Relaxed point defects in Mg2ZnO3 (P-3m1)

Each is one defect in a periodic cell, named by the atoms that it adds and removes. Nearby atoms may have rearranged, and its site needn't be the most stable one. Unless it was free, the lattice is the bulk crystal's, which may come from another functional.

O in place of one Mg atom (Mg31O49Zn16, charge -1, atomic moments summing to 0.9 μB), loosely relaxed in r2SCAN:
96
Lattice="8.9737 5.181 0 1.4956 7.7714 -7.3067 1.4956 7.7714 7.3067" pbc="T T T"
Zn 5.97 10.343 -7.277
O 3.185 8.56 -6.176
O 7.46 11.187 -6.02
Mg 2.95 6.972 -4.852
Mg 4.432 9.515 -4.84
Mg 7.47 9.485 -4.848
Mg 5.985 12.089 -4.844
Mg 9.002 12.018 -4.745
O 1.49 7.64 -3.566
O 4.485 7.774 -3.647
O 8.972 10.324 -3.638
O 3.091 10.418 -3.578
O 5.996 10.361 -3.641
O 7.452 12.935 -3.582
O 4.494 12.962 -3.641
Mg 4.48 6.056 -2.458
Mg 5.969 8.645 -2.453
Mg 8.996 8.639 -2.457
Mg 2.946 8.661 -2.516
Mg 9.02 13.84 -2.517
Mg 10.47 16.352 -2.516
Mg 1.524 6.024 -2.418
Mg 4.497 11.23 -2.421
Mg 7.469 11.226 -2.426
Mg 5.98 13.805 -2.427
O 1.524 4.321 -1.276
O 4.495 4.322 -1.274
O 9.015 6.93 -1.333
O 7.468 9.511 -1.29
O 4.497 14.663 -1.289
O 10.469 14.678 -1.262
O 3.018 6.903 -1.238
O 6.02 6.918 -1.246
O 4.503 9.489 -1.229
O 2.993 12.107 -1.228
O 5.979 12.085 -1.237
O 8.972 12.078 -1.233
O 7.469 14.681 -1.234
O 8.985 17.295 -1.238
Zn 5.902 5.132 -0.083
Zn 7.53 7.906 -0.064
Zn 3.14 15.519 -0.063
Zn 2.964 5.176 0.029
Zn 1.523 7.795 -0.007
Zn 4.497 7.757 0.013
Zn 3.003 10.368 -0.015
Zn 5.985 10.372 0.025
Zn 9.001 10.445 -0.013
Zn 4.504 12.949 0.027
Zn 7.491 12.958 0.013
Zn 6.072 15.524 -0.012
Zn 9.009 15.555 -0.007
Zn 10.464 18.149 0.015
Zn 1.463 2.571 0.059
O 9.006 8.836 1.131
O 8.274 6.502 1.213
O 2.997 3.456 1.269
O 4.444 6.045 1.285
O 1.506 6.072 1.275
O 2.999 8.647 1.27
O 6.004 8.611 1.269
O 4.49 11.226 1.27
O 7.463 11.24 1.276
O 2.986 13.843 1.269
O 5.992 13.795 1.279
O 8.982 13.821 1.267
O 7.509 16.4 1.276
O 10.484 16.405 1.27
O 7.053 5.796 1.408
Mg 4.494 9.513 2.447
Mg 3.008 12.085 2.448
Mg 8.975 12.082 2.448
Mg 7.475 14.683 2.449
Mg 10.476 14.681 2.445
Mg 1.483 4.26 2.467
Mg 2.977 6.906 2.458
Mg 7.513 9.427 2.453
Mg 5.988 12.09 2.458
Mg 5.937 6.964 2.561
O 3.005 10.368 3.642
O 4.455 7.787 3.668
O 7.363 7.829 3.741
O 5.98 10.38 3.654
O 8.976 10.358 3.659
O 4.502 12.938 3.653
O 7.492 12.958 3.666
O 10.466 12.953 3.652
O 8.974 15.538 3.651
Mg 7.488 11.213 4.85
Mg 1.5 6.026 4.853
Mg 3.009 8.651 4.85
Mg 5.981 8.668 4.889
Mg 4.496 11.23 4.866
Mg 8.995 13.826 4.864
O 4.508 9.521 6.032
O 9.006 12.116 6.062

O in place of one Mg atom (Mg31O49Zn16, charge -3, atomic moments summing to 0.9 μB), loosely relaxed in r2SCAN:
96
Lattice="8.9737 5.181 0 1.4956 7.7714 -7.3067 1.4956 7.7714 7.3067" pbc="T T T"
Zn 5.907 10.299 -7.258
O 3.613 8.602 -6.113
O 7.468 11.196 -6.045
O 10.497 13.859 -5.926
Mg 2.89 7.151 -4.935
Mg 6.005 12.131 -4.875
Mg 9.072 12.325 -4.942
Mg 7.538 9.532 -4.839
Mg 4.55 9.569 -4.766
O 4.501 7.8 -3.628
O 7.489 7.778 -3.642
O 8.977 10.344 -3.63
O 3.107 10.432 -3.566
O 6.021 10.392 -3.629
O 7.46 12.975 -3.627
O 1.49 7.658 -3.503
Mg 4.452 6.077 -2.474
Mg 2.956 8.667 -2.499
Mg 7.501 11.244 -2.46
Mg 5.972 13.813 -2.454
Mg 9.01 13.851 -2.514
Mg 10.465 16.352 -2.525
Mg 1.5 6.029 -2.44
Mg 5.997 8.639 -2.407
Mg 8.974 8.647 -2.394
Mg 4.5 11.244 -2.407
O 4.482 4.314 -1.284
O 1.508 4.351 -1.277
O 5.948 6.923 -1.315
O 8.968 6.927 -1.301
O 7.46 9.526 -1.275
O 5.974 12.103 -1.257
O 4.47 14.665 -1.306
O 7.475 14.667 -1.272
O 10.459 14.694 -1.254
O 8.989 17.287 -1.257
O 2.993 6.919 -1.233
O 4.49 9.506 -1.226
O 2.985 12.106 -1.241
O 8.948 12.098 -1.228
Zn 5.823 5.122 -0.074
Zn 6.106 15.472 -0.095
Zn 2.906 5.152 0.027
Zn 4.512 7.73 0.012
Zn 1.508 7.768 -0.005
Zn 6.022 10.324 0.019
Zn 3.01 10.363 0.004
Zn 8.967 10.37 -0.033
Zn 4.5 12.938 0.043
Zn 7.488 12.927 0.016
Zn 9.024 15.553 0.008
Zn 10.441 18.115 0.026
Zn 7.562 7.609 0.195
Zn 1.323 2.374 0.282
O 6.905 6.023 1.166
O 8.957 8.806 1.163
O 3.011 3.486 1.295
O 1.454 6.08 1.289
O 4.303 6.068 1.28
O 2.967 8.659 1.28
O 5.94 8.67 1.289
O 4.489 11.224 1.275
O 7.446 11.241 1.288
O 2.993 13.755 1.254
O 6.009 13.768 1.259
O 8.979 13.814 1.273
O 7.682 16.41 1.282
O 10.526 16.399 1.283
Mg 1.463 4.255 2.446
Mg 7.495 9.439 2.44
Mg 8.949 12.084 2.44
Mg 7.458 14.719 2.433
Mg 2.934 6.92 2.454
Mg 5.925 6.971 2.508
Mg 4.47 9.526 2.451
Mg 3.001 12.124 2.472
Mg 5.966 12.105 2.458
Mg 10.46 14.697 2.457
O 8.963 10.352 3.648
O 2.986 5.198 3.672
O 4.439 7.792 3.664
O 7.356 7.84 3.724
O 2.99 10.374 3.661
O 5.973 10.384 3.653
O 4.497 12.941 3.664
O 7.478 12.963 3.65
O 10.447 12.965 3.659
Mg 1.481 6.011 4.826
Mg 7.467 11.21 4.846
Mg 2.993 8.67 4.876
Mg 5.98 8.674 4.872
Mg 4.471 11.232 4.897
Mg 8.946 13.846 4.863
O 4.518 9.513 5.995
O 8.97 12.072 5.983
Zn 10.438 12.811 7.131

O in place of one Zn atom (Mg32O49Zn15, charge +2), loosely relaxed in r2SCAN:
96
Lattice="8.9737 5.181 0 1.4956 7.7714 -7.3067 1.4956 7.7714 7.3067" pbc="T T T"
O 7.513 11.247 -6.102
O 3.082 8.686 -5.985
Mg 2.979 6.945 -4.908
Mg 4.51 9.512 -4.852
Mg 7.471 9.501 -4.865
Mg 5.979 12.082 -4.865
Mg 8.989 12.108 -4.89
Mg 10.49 14.65 -4.908
O 1.501 7.776 -3.671
O 7.476 7.792 -3.666
O 6 10.369 -3.66
O 8.977 10.366 -3.675
O 4.504 12.934 -3.671
O 7.482 12.952 -3.669
O 4.506 7.762 -3.639
O 2.99 10.382 -3.639
Mg 4.479 6.041 -2.455
Mg 1.499 6.056 -2.463
Mg 2.993 8.636 -2.462
Mg 8.971 8.682 -2.472
Mg 7.49 11.232 -2.453
Mg 6.029 13.788 -2.473
Mg 8.987 13.817 -2.462
Mg 10.463 16.405 -2.455
Mg 5.978 8.645 -2.444
Mg 4.493 11.215 -2.447
O 1.486 4.315 -1.262
O 4.533 4.312 -1.273
O 2.997 6.901 -1.255
O 6.004 6.864 -1.251
O 8.954 6.95 -1.301
O 4.482 9.495 -1.264
O 7.472 9.497 -1.255
O 5.981 12.073 -1.255
O 8.979 12.092 -1.262
O 4.561 14.619 -1.317
O 7.482 14.676 -1.256
O 8.992 17.323 -1.269
O 2.964 12.131 -1.247
O 10.464 14.692 -1.249
Zn 1.469 2.497 0.024
Zn 2.941 5.166 -0.002
Zn 7.491 7.743 0.004
Zn 4.464 7.788 -0.009
Zn 2.994 10.33 -0.011
Zn 5.986 10.365 -0.003
Zn 8.969 10.354 0.003
Zn 10.456 12.942 0.002
Zn 4.48 12.983 -0.007
Zn 7.477 12.952 0.003
Zn 8.938 15.508 0.002
Zn 5.892 15.556 0.023
Zn 5.846 5.238 0.074
Zn 10.449 17.991 0.072
O 3.013 3.471 1.244
O 5.964 8.631 1.232
O 4.469 11.215 1.234
O 2.967 13.769 1.233
O 7.509 16.411 1.247
O 1.484 6.04 1.275
O 4.454 6.055 1.272
O 7.389 6.073 1.266
O 2.974 8.625 1.269
O 8.964 8.626 1.254
O 7.47 11.219 1.271
O 5.975 13.806 1.257
O 8.968 13.806 1.278
O 10.468 16.38 1.276
Mg 1.501 4.296 2.428
Mg 2.979 6.906 2.446
Mg 4.47 9.488 2.449
Mg 7.469 9.478 2.421
Mg 5.96 12.091 2.421
Mg 7.463 14.692 2.427
Mg 10.463 14.666 2.449
Mg 5.945 6.937 2.477
Mg 2.995 12.047 2.473
Mg 8.964 12.08 2.451
O 7.467 7.779 3.646
O 5.949 10.345 3.635
O 4.479 12.942 3.638
O 4.478 7.766 3.651
O 2.974 10.352 3.657
O 8.967 10.39 3.694
O 7.497 12.93 3.694
O 10.45 12.937 3.703
Mg 1.589 5.992 4.801
Mg 7.367 11.162 4.771
Mg 8.969 13.912 4.795
Mg 2.99 8.618 4.885
Mg 5.963 8.616 4.877
Mg 4.457 11.213 4.874
O 4.481 9.494 6.04
O 9.21 12.223 6.24
O 10.13 12.764 7.008
Zn 5.957 10.348 7.305

O in place of one Zn atom (Mg32O49Zn15, charge -2), loosely relaxed in r2SCAN:
96
Lattice="8.9737 5.181 0 1.4956 7.7714 -7.3067 1.4956 7.7714 7.3067" pbc="T T T"
O 3.083 8.691 -5.973
O 7.469 11.23 -6.028
Mg 9.058 12.107 -4.979
Mg 2.986 6.936 -4.888
Mg 4.504 9.522 -4.855
Mg 5.996 12.1 -4.862
Mg 10.476 14.642 -4.919
Mg 7.479 9.517 -4.846
O 7.473 7.807 -3.681
O 3.024 5.163 -3.596
O 1.509 7.786 -3.646
O 4.498 7.781 -3.645
O 3.001 10.372 -3.644
O 5.985 10.372 -3.644
O 8.972 10.358 -3.632
O 7.481 12.954 -3.644
O 8.983 15.563 -3.636
Mg 1.51 6.056 -2.453
Mg 3.003 8.646 -2.451
Mg 6.024 13.8 -2.453
Mg 8.993 13.819 -2.463
Mg 10.487 16.411 -2.452
Mg 4.504 6.039 -2.438
Mg 5.979 8.66 -2.43
Mg 8.984 8.681 -2.435
Mg 4.498 11.248 -2.431
Mg 7.497 11.241 -2.449
O 4.653 14.64 -1.351
O 2.996 6.921 -1.258
O 5.966 6.957 -1.273
O 8.973 7.027 -1.342
O 4.489 9.499 -1.271
O 7.473 9.524 -1.262
O 3.019 12.035 -1.275
O 6.006 12.076 -1.259
O 8.988 12.099 -1.261
O 7.527 14.679 -1.269
O 10.481 14.682 -1.255
O 8.989 17.284 -1.259
O 1.497 4.343 -1.25
O 4.462 4.311 -1.243
O 11.118 19.686 -0.525
Zn 1.423 2.476 0.008
Zn 4.476 2.601 0.014
Zn 2.985 5.162 0.007
Zn 6.048 5.214 0.04
Zn 7.538 7.649 -0.005
Zn 1.5 7.769 0.001
Zn 4.513 7.771 0.006
Zn 8.97 10.347 0
Zn 3.038 10.359 -0.005
Zn 5.987 10.375 0.003
Zn 7.45 12.966 -0.011
Zn 4.37 13.118 0.006
Zn 8.944 15.521 -0.008
Zn 5.845 15.553 0.007
Zn 10.472 17.988 0.103
O 3 3.474 1.272
O 1.49 6.055 1.276
O 4.471 6.052 1.264
O 7.379 6.121 1.339
O 2.997 8.634 1.264
O 8.98 8.642 1.27
O 5.979 8.654 1.259
O 4.504 11.193 1.271
O 7.49 11.232 1.271
O 6.001 13.832 1.255
O 8.984 13.819 1.268
O 7.508 16.422 1.257
O 10.47 16.375 1.289
O 3.092 13.674 1.454
Mg 7.48 9.482 2.424
Mg 5.964 12.111 2.42
Mg 7.463 14.699 2.423
Mg 10.487 14.678 2.44
Mg 1.502 4.319 2.457
Mg 2.991 6.907 2.461
Mg 5.976 6.93 2.46
Mg 4.496 9.492 2.451
Mg 3.033 12.056 2.498
Mg 8.969 12.096 2.467
O 2.999 5.181 3.647
O 4.504 7.781 3.636
O 5.97 10.349 3.647
O 7.45 12.98 3.601
O 1.509 7.794 3.652
O 3.005 10.365 3.655
O 8.97 10.362 3.654
Mg 7.385 11.175 4.793
Mg 9.008 13.958 4.817
Mg 2.963 8.618 4.925
Mg 5.975 8.619 4.877
Mg 4.474 11.226 4.894
Mg 1.512 6.103 4.965
O 8.667 12.29 5.696
O 4.496 9.505 6.044

O in place of one Zn atom (Mg32O49Zn15, charge -4), loosely relaxed in r2SCAN:
96
Lattice="8.9737 5.181 0 1.4956 7.7714 -7.3067 1.4956 7.7714 7.3067" pbc="T T T"
O 3.089 8.713 -5.97
O 7.505 11.22 -5.991
Mg 4.506 9.559 -4.861
Mg 6.016 12.134 -4.908
Mg 10.499 14.651 -4.9
Mg 3.046 7.003 -4.766
Mg 7.491 9.529 -4.845
Mg 9.073 12.071 -4.84
O 4.508 7.829 -3.652
O 7.47 7.829 -3.707
O 2.995 10.369 -3.675
O 5.986 10.384 -3.661
O 1.527 7.843 -3.555
O 8.937 10.338 -3.558
O 7.5 12.949 -3.649
O 3.078 5.117 -3.492
Mg 5.993 13.779 -2.472
Mg 10.479 16.39 -2.49
Mg 4.615 5.943 -2.38
Mg 1.549 6.043 -2.44
Mg 3.018 8.66 -2.412
Mg 5.967 8.687 -2.449
Mg 8.961 8.686 -2.411
Mg 7.495 11.239 -2.436
Mg 4.493 11.286 -2.443
Mg 8.993 13.818 -2.444
O 4.683 14.703 -1.424
O 4.381 4.214 -1.255
O 5.987 7.047 -1.311
O 8.951 7.023 -1.341
O 4.502 9.504 -1.278
O 7.465 9.532 -1.255
O 2.984 11.904 -1.347
O 6.036 12.064 -1.304
O 8.994 12.097 -1.254
O 7.519 14.66 -1.294
O 8.952 17.229 -1.287
O 1.474 4.331 -1.225
O 3.02 6.914 -1.241
O 10.461 14.669 -1.243
O 11.47 19.353 -0.312
Zn 1.42 2.503 0.005
Zn 4.507 2.659 0.018
Zn 6.933 4.954 -0.047
Zn 3.078 5.17 0.009
Zn 4.557 7.682 0.003
Zn 7.491 7.698 -0.024
Zn 1.506 7.761 0.004
Zn 3.062 10.376 -0.024
Zn 5.944 10.412 -0.022
Zn 8.971 10.367 0.004
Zn 7.389 12.964 -0.026
Zn 8.919 15.494 -0.028
Zn 5.808 15.581 -0.031
Zn 10.417 17.878 0.013
Zn 4.159 13.385 0.152
O 5.983 8.643 1.249
O 7.45 11.226 1.235
O 8.966 13.839 1.23
O 5.945 13.88 1.193
O 7.507 16.453 1.236
O 2.991 3.486 1.275
O 1.453 6.07 1.278
O 4.41 6.098 1.315
O 8.967 8.641 1.26
O 2.981 8.655 1.25
O 4.478 11.187 1.292
O 10.466 16.385 1.304
O 7.444 6.12 1.386
O 3.162 13.719 1.869
Mg 5.958 6.898 2.423
Mg 4.486 9.474 2.429
Mg 7.464 9.479 2.408
Mg 5.905 12.141 2.39
Mg 7.44 14.733 2.375
Mg 10.471 14.685 2.412
Mg 1.494 4.348 2.461
Mg 2.96 6.908 2.475
Mg 8.911 12.114 2.471
Mg 3.02 12.011 2.55
O 7.349 13.051 3.391
O 2.999 5.176 3.626
O 4.508 7.786 3.61
O 5.946 10.308 3.621
O 8.926 10.34 3.613
O 10.463 13.013 3.605
O 7.476 7.778 3.658
O 2.984 10.348 3.672
Mg 7.318 11.138 4.777
Mg 8.972 13.995 4.771
Mg 2.943 8.624 4.895
Mg 5.947 8.592 4.859
Mg 4.453 11.201 4.908
Mg 1.331 6.207 5.086
O 8.487 12.361 5.442
O 4.473 9.492 6.034

O in place of one Zn atom (Mg32O49Zn15, charge -1, atomic moments summing to 0.9 μB), loosely relaxed in r2SCAN:
96
Lattice="8.9737 5.181 0 1.4956 7.7714 -7.3067 1.4956 7.7714 7.3067" pbc="T T T"
O 7.509 11.228 -6.058
O 3.076 8.685 -5.986
Mg 2.973 6.942 -4.912
Mg 4.5 9.514 -4.862
Mg 7.482 9.507 -4.855
Mg 5.993 12.09 -4.861
Mg 9.02 12.121 -4.932
Mg 10.473 14.64 -4.924
O 1.501 7.777 -3.66
O 4.493 7.779 -3.652
O 7.471 7.802 -3.679
O 5.991 10.371 -3.657
O 4.507 12.938 -3.667
O 3.004 5.175 -3.636
O 2.998 10.376 -3.646
O 8.973 10.363 -3.644
O 7.484 12.95 -3.646
Mg 1.503 6.055 -2.453
Mg 2.996 8.644 -2.461
Mg 6.039 13.796 -2.458
Mg 8.993 13.821 -2.455
Mg 4.484 6.057 -2.445
Mg 5.978 8.661 -2.436
Mg 8.978 8.678 -2.438
Mg 4.505 11.221 -2.435
Mg 7.497 11.235 -2.445
Mg 10.484 16.406 -2.443
O 1.497 4.341 -1.256
O 4.468 4.326 -1.257
O 2.986 6.923 -1.259
O 5.946 6.972 -1.272
O 8.963 7.022 -1.342
O 4.482 9.506 -1.273
O 7.472 9.527 -1.261
O 3.018 12.047 -1.263
O 6.003 12.078 -1.255
O 8.984 12.1 -1.26
O 4.633 14.624 -1.334
O 7.511 14.683 -1.262
O 10.474 14.681 -1.255
O 9.016 17.31 -1.243
Zn 1.422 2.47 -0.001
Zn 4.483 2.601 0.007
Zn 2.959 5.165 -0.001
Zn 7.534 7.65 -0.005
Zn 1.495 7.768 0.002
Zn 4.493 7.802 -0.002
Zn 3.025 10.348 -0.002
Zn 8.967 10.343 0
Zn 6 10.356 0.008
Zn 4.463 13.031 0.008
Zn 7.476 12.96 -0.001
Zn 8.95 15.528 -0.001
Zn 5.87 15.556 0.013
Zn 5.929 5.281 0.106
Zn 10.531 18.027 0.111
O 3.012 3.471 1.261
O 1.491 6.05 1.281
O 4.455 6.058 1.277
O 7.374 6.108 1.331
O 2.988 8.633 1.273
O 8.978 8.642 1.273
O 5.972 8.654 1.268
O 4.502 11.206 1.265
O 7.491 11.23 1.282
O 5.993 13.821 1.263
O 8.981 13.812 1.277
O 7.504 16.418 1.253
O 10.47 16.375 1.278
O 3.027 13.673 1.378
Mg 1.505 4.302 2.435
Mg 7.481 9.483 2.431
Mg 5.973 12.102 2.431
Mg 7.465 14.698 2.43
Mg 10.477 14.676 2.448
Mg 2.993 6.912 2.451
Mg 5.977 6.94 2.469
Mg 4.49 9.494 2.458
Mg 3.014 12.046 2.49
Mg 8.971 12.092 2.464
O 4.493 7.773 3.65
O 7.466 12.971 3.64
O 7.484 7.796 3.677
O 3 10.361 3.653
O 5.976 10.356 3.657
O 8.987 10.383 3.689
O 10.461 12.946 3.687
Mg 1.604 6 4.847
Mg 7.403 11.189 4.807
Mg 8.987 13.956 4.829
Mg 2.954 8.622 4.926
Mg 5.974 8.626 4.881
Mg 4.468 11.226 4.887
O 8.612 12.333 5.92
O 4.496 9.503 6.043
O 9.812 12 6.595

O in place of one Zn atom (Mg32O49Zn15, charge -3, atomic moments summing to 0.9 μB), loosely relaxed in r2SCAN:
96
Lattice="8.9737 5.181 0 1.4956 7.7714 -7.3067 1.4956 7.7714 7.3067" pbc="T T T"
O 3.091 8.706 -5.959
O 7.451 11.217 -6.01
Mg 9.102 12.09 -5.001
Mg 4.512 9.548 -4.851
Mg 6.007 12.126 -4.887
Mg 10.477 14.65 -4.911
Mg 3.055 6.986 -4.811
Mg 7.483 9.521 -4.843
O 7.472 7.805 -3.687
O 5.985 10.375 -3.651
O 7.488 12.955 -3.653
O 1.527 7.815 -3.611
O 4.509 7.802 -3.634
O 8.964 10.341 -3.61
O 3 10.38 -3.647
O 3.057 5.137 -3.527
Mg 1.525 6.05 -2.455
Mg 7.5 11.243 -2.459
Mg 5.996 13.785 -2.463
Mg 8.99 13.814 -2.47
Mg 10.479 16.413 -2.484
Mg 4.541 6.01 -2.413
Mg 3.008 8.664 -2.426
Mg 5.98 8.666 -2.431
Mg 8.975 8.675 -2.424
Mg 4.497 11.279 -2.435
O 4.628 14.659 -1.378
O 3.008 6.927 -1.256
O 5.983 6.961 -1.282
O 8.97 7.02 -1.344
O 4.492 9.511 -1.272
O 7.473 9.521 -1.263
O 2.999 12.044 -1.294
O 6.024 12.069 -1.29
O 8.997 12.099 -1.267
O 7.51 14.669 -1.287
O 10.477 14.697 -1.254
O 8.961 17.25 -1.288
O 1.497 4.337 -1.238
O 4.457 4.276 -1.244
Zn 6.4 5.081 -0.067
O 11.3 19.568 -0.068
Zn 1.419 2.488 0.01
Zn 4.462 2.624 0.011
Zn 3.043 5.176 0.009
Zn 4.531 7.728 0.015
Zn 7.531 7.665 -0.01
Zn 1.503 7.766 -0.002
Zn 3.045 10.378 -0.006
Zn 5.969 10.401 -0.012
Zn 8.974 10.355 -0.005
Zn 7.416 12.958 -0.023
Zn 8.924 15.494 -0.022
Zn 5.826 15.563 -0.004
Zn 10.358 17.938 0.009
Zn 4.205 13.267 0.052
O 5.975 8.653 1.248
O 7.47 11.231 1.246
O 8.981 13.827 1.245
O 5.992 13.866 1.22
O 7.51 16.432 1.248
O 2.991 3.48 1.272
O 1.475 6.062 1.265
O 4.442 6.077 1.281
O 2.986 8.647 1.255
O 8.976 8.639 1.257
O 4.488 11.178 1.279
O 10.471 16.391 1.285
O 7.394 6.142 1.354
O 3.218 13.669 1.704
Mg 5.958 6.911 2.439
Mg 4.493 9.479 2.44
Mg 7.469 9.476 2.405
Mg 5.927 12.135 2.39
Mg 7.465 14.708 2.404
Mg 10.476 14.678 2.427
Mg 1.495 4.338 2.453
Mg 2.972 6.906 2.465
Mg 3.027 12.009 2.535
Mg 8.945 12.098 2.462
O 7.393 13.008 3.499
O 2.997 5.179 3.631
O 1.507 7.815 3.612
O 4.5 7.78 3.632
O 5.959 10.334 3.633
O 8.939 10.332 3.599
O 7.476 7.785 3.664
O 2.998 10.35 3.664
Mg 7.37 11.187 4.755
Mg 8.995 13.928 4.804
Mg 2.952 8.623 4.903
Mg 5.963 8.608 4.862
Mg 4.477 11.216 4.905
Mg 1.405 6.175 5.046
O 8.679 12.233 5.557
O 4.486 9.494 6.04

Mg in place of one O atom (Mg33O47Zn16, charge +2), loosely relaxed in r2SCAN:
96
Lattice="8.9737 5.181 0 1.4956 7.7714 -7.3067 1.4956 7.7714 7.3067" pbc="T T T"
O 7.473 11.206 -6.082
O 2.969 8.631 -6.046
Mg 2.997 6.906 -4.874
Mg 4.472 9.498 -4.865
Mg 7.482 9.495 -4.877
Mg 5.988 12.092 -4.881
Mg 8.967 12.079 -4.896
Mg 10.457 14.671 -4.863
O 4.493 7.767 -3.67
O 8.976 10.346 -3.695
O 5.987 10.362 -3.679
O 7.464 12.944 -3.686
O 10.465 12.953 -3.652
O 7.478 7.776 -3.644
O 2.98 10.355 -3.641
O 8.974 15.535 -3.65
Mg 1.497 6.004 -2.546
Mg 4.503 6.036 -2.477
Mg 3.034 8.607 -2.486
Mg 5.997 8.624 -2.468
Mg 4.521 11.247 -2.53
Mg 7.46 11.209 -2.489
Mg 5.961 13.811 -2.487
Mg 8.92 13.785 -2.501
Mg 10.464 16.459 -2.485
Mg 8.98 8.643 -2.439
O 1.502 4.341 -1.255
O 4.492 4.321 -1.297
O 3.02 6.876 -1.319
O 5.974 6.907 -1.272
O 8.976 6.913 -1.262
O 4.53 9.492 -1.311
O 7.484 9.487 -1.29
O 8.924 12.05 -1.334
O 3.002 12.141 -1.32
O 5.967 12.084 -1.265
O 4.482 14.696 -1.288
O 7.424 14.664 -1.319
O 8.959 17.314 -1.319
Zn 1.471 7.193 -0.165
Zn 3.461 10.653 -0.143
Zn 8.522 15.798 -0.147
Zn 1.475 2.573 -0.005
Zn 4.448 2.685 -0.017
Zn 3.061 5.088 -0.011
Zn 5.994 5.189 -0.021
Zn 8.933 5.186 -0.011
Zn 7.453 7.733 -0.009
Zn 4.476 7.78 -0.011
Zn 8.924 10.222 -0.002
Zn 6.104 10.366 -0.018
Zn 7.498 12.964 -0.016
Zn 4.553 13.071 -0.019
Zn 5.864 15.569 -0.008
Zn 10.469 18.132 -0.018
Mg 10.493 14.649 0.206
O 4.47 6.045 1.224
O 5.98 8.65 1.233
O 7.522 11.236 1.232
O 3.003 13.802 1.231
O 6.015 13.843 1.236
O 9.029 13.843 1.242
O 10.484 16.343 1.228
O 2.979 3.443 1.258
O 1.5 5.984 1.306
O 7.466 6.037 1.257
O 8.962 8.611 1.264
O 2.963 8.666 1.255
O 4.556 11.264 1.298
O 7.432 16.434 1.295
Mg 1.49 4.302 2.444
Mg 2.993 6.913 2.432
Mg 5.97 6.905 2.413
Mg 4.49 9.505 2.424
Mg 7.479 9.501 2.436
Mg 2.999 12.084 2.421
Mg 6.013 12.105 2.436
Mg 8.985 12.094 2.44
Mg 7.489 14.683 2.439
Mg 10.479 14.683 2.645
O 2.994 5.185 3.627
O 4.48 7.779 3.62
O 5.986 10.368 3.624
O 8.972 10.37 3.637
O 4.494 12.951 3.623
O 7.493 12.96 3.629
O 1.499 7.77 3.665
O 3.008 10.374 3.671
Mg 1.494 6.068 4.837
Mg 5.951 8.655 4.773
Mg 4.497 11.231 4.837
Mg 7.479 11.245 4.829
Mg 3.003 8.639 4.869
Mg 8.964 13.811 4.876
O 4.506 9.499 6.048
O 8.967 12.088 6.035

Mg in place of one O atom (Mg33O47Zn16, charge +4), loosely relaxed in r2SCAN:
96
Lattice="8.9737 5.181 0 1.4956 7.7714 -7.3067 1.4956 7.7714 7.3067" pbc="T T T"
O 7.474 11.169 -6.103
O 2.994 8.623 -6.05
Mg 8.946 12.068 -4.954
Mg 3.011 6.909 -4.916
Mg 4.492 9.499 -4.891
Mg 7.437 9.514 -4.86
Mg 5.968 12.093 -4.873
Mg 10.456 14.662 -4.877
O 8.965 10.341 -3.752
O 4.5 7.761 -3.671
O 5.945 10.354 -3.671
O 7.422 12.946 -3.746
O 10.451 12.991 -3.7
O 3.007 5.254 -3.627
O 2.952 10.363 -3.61
O 4.5 12.962 -3.645
O 9.01 15.542 -3.617
Mg 1.44 6.097 -2.619
Mg 3.083 8.625 -2.619
Mg 8.819 13.776 -2.646
Mg 10.467 16.578 -2.563
Mg 4.563 6.026 -2.529
Mg 5.967 8.632 -2.483
Mg 8.964 8.667 -2.478
Mg 7.401 11.217 -2.517
Mg 4.484 11.266 -2.484
Mg 5.965 13.832 -2.471
O 8.825 12.165 -1.495
O 7.399 9.489 -1.355
O 4.464 4.383 -1.285
O 5.898 6.939 -1.296
O 2.956 12.139 -1.333
O 5.943 12.101 -1.257
O 4.51 14.73 -1.265
O 7.561 14.7 -1.28
O 9.006 17.254 -1.287
O 1.452 4.515 -1.195
O 8.961 6.981 -1.244
O 4.363 9.553 -1.244
O 2.599 7.416 -1.13
Zn 10.048 11.753 -0.19
Zn 10.474 18.172 -0.055
Zn 1.497 2.548 0.022
Zn 4.487 2.618 -0.02
Zn 5.982 5.18 -0.027
Zn 8.969 5.196 -0.019
Zn 7.378 7.639 -0.023
Zn 4.46 7.812 0.026
Zn 8.672 9.924 0.025
Zn 6.001 10.385 -0.013
Zn 3.325 10.738 -0.005
Zn 7.472 12.959 -0.049
Zn 4.568 13.091 -0.021
Zn 5.958 15.581 -0.01
Zn 8.773 15.679 0.009
Zn 3.09 5.048 0.085
Mg 1.81 8.789 0.134
O 10.55 16.126 0.98
O 9.104 13.786 1.124
O 7.461 6.027 1.24
O 4.482 6.052 1.195
O 6.039 8.661 1.229
O 7.568 11.212 1.191
O 3.005 13.774 1.219
O 6.047 13.839 1.237
O 2.989 3.422 1.271
O 8.997 8.571 1.331
O 4.588 11.297 1.332
O 7.472 16.413 1.276
O 1.61 5.997 1.438
O 3.136 8.681 1.416
Mg 5.955 6.924 2.396
Mg 6.055 12.115 2.431
Mg 7.516 14.68 2.417
Mg 1.513 4.306 2.47
Mg 3.045 6.942 2.489
Mg 4.555 9.535 2.492
Mg 7.481 9.51 2.461
Mg 3.053 12.116 2.457
Mg 9.027 12.095 2.453
Mg 10.54 14.702 2.571
O 8.972 10.413 3.631
O 7.522 12.975 3.606
O 8.992 15.556 3.602
O 1.521 7.818 3.68
O 4.536 7.79 3.679
O 3.016 10.44 3.692
O 6.018 10.398 3.659
Mg 1.516 6.105 4.839
Mg 5.99 8.66 4.848
Mg 7.492 11.264 4.839
Mg 8.992 13.838 4.847
Mg 3.019 8.677 4.878
Mg 4.499 11.277 4.863
O 8.966 12.13 6.032
O 4.503 9.555 6.063
